Relaxed crystal structures

Mg2RhSb (F-43m), relaxed in r2SCAN+rVV10:
{"group": "F-43m", "cell": {"a": 6.565}, "sites": [["Sb", "4a", 0, 0, 0], ["Mg", "4b", 0.5, 0.5, 0.5], ["Rh", "4c", 0.25, 0.25, 0.25], ["Mg", "4d", 0.75, 0.75, 0.75]]}

Mg7Sn2Sb2 (Fd-3m), relaxed in r2SCAN+rVV10:
{"group": "Fd-3m", "origin": 2, "cell": {"a": 13.359}, "sites": [["Sb", "16c", 0, 0, 0], ["Sn", "16d", 0.5, 0.5, 0.5], ["Mg", "8b", 0.375, 0.375, 0.375], ["Mg", "48f", 0.3674, 0.125, 0.125]]}

Mg3ZnSb4 (P21), relaxed in r2SCAN+rVV10:
{"group": "P2_1", "cell": {"a": 6.246, "b": 8.253, "c": 8.409, "beta": 90.43}, "sites": [["Zn", "2a", 0.473, 0.12, 0.6174], ["Mg", "2a", 0.0492, 0.89, 0.1081], ["Mg", "2a", 0.5348, 0.8864, 0.895], ["Mg", "2a", 0.9861, 0.128, 0.4001], ["Sb", "2a", 0.1611, 0.0913, 0.8444], ["Sb", "2a", 0.3749, 0.9267, 0.3621], ["Sb", "2a", 0.8446, 0.9378, 0.6541], ["Sb", "2a", 0.6649, 0.0835, 0.1555]]}

MgSb2 (P43212), relaxed in r2SCAN+rVV10:
{"group": "P4_32_12", "cell": {"a": 6.853, "c": 7.685}, "sites": [["Mg", "4a", 0.0662, 0.0662, 0], ["Sb", "8b", 0.1574, 0.3526, 0.257]]}

Mg7Sn2Sb2 (R-3m), relaxed in r2SCAN+rVV10:
{"group": "R-3m", "cell": {"a": 4.674, "c": 44.903}, "sites": [["Mg", "3b", 0, 0, 0.5], ["Sn", "6c", 0, 0, 0.2896], ["Sb", "6c", 0, 0, 0.1304], ["Mg", "6c", 0, 0, 0.3548], ["Mg", "6c", 0, 0, 0.2243], ["Mg", "6c", 0, 0, 0.0657]]}

Mg3CdSb4 (P21), relaxed in r2SCAN+rVV10:
{"group": "P2_1", "cell": {"a": 6.319, "b": 8.407, "c": 8.554, "beta": 90.03}, "sites": [["Cd", "2a", 0.4665, 0.122, 0.6099], ["Mg", "2a", 0.0325, 0.8759, 0.1077], ["Mg", "2a", 0.5293, 0.8774, 0.8872], ["Mg", "2a", 0.9607, 0.1163, 0.3951], ["Sb", "2a", 0.1483, 0.0723, 0.8498], ["Sb", "2a", 0.3526, 0.9271, 0.3475], ["Sb", "2a", 0.8526, 0.9187, 0.6521], ["Sb", "2a", 0.6542, 0.0708, 0.1465]]}
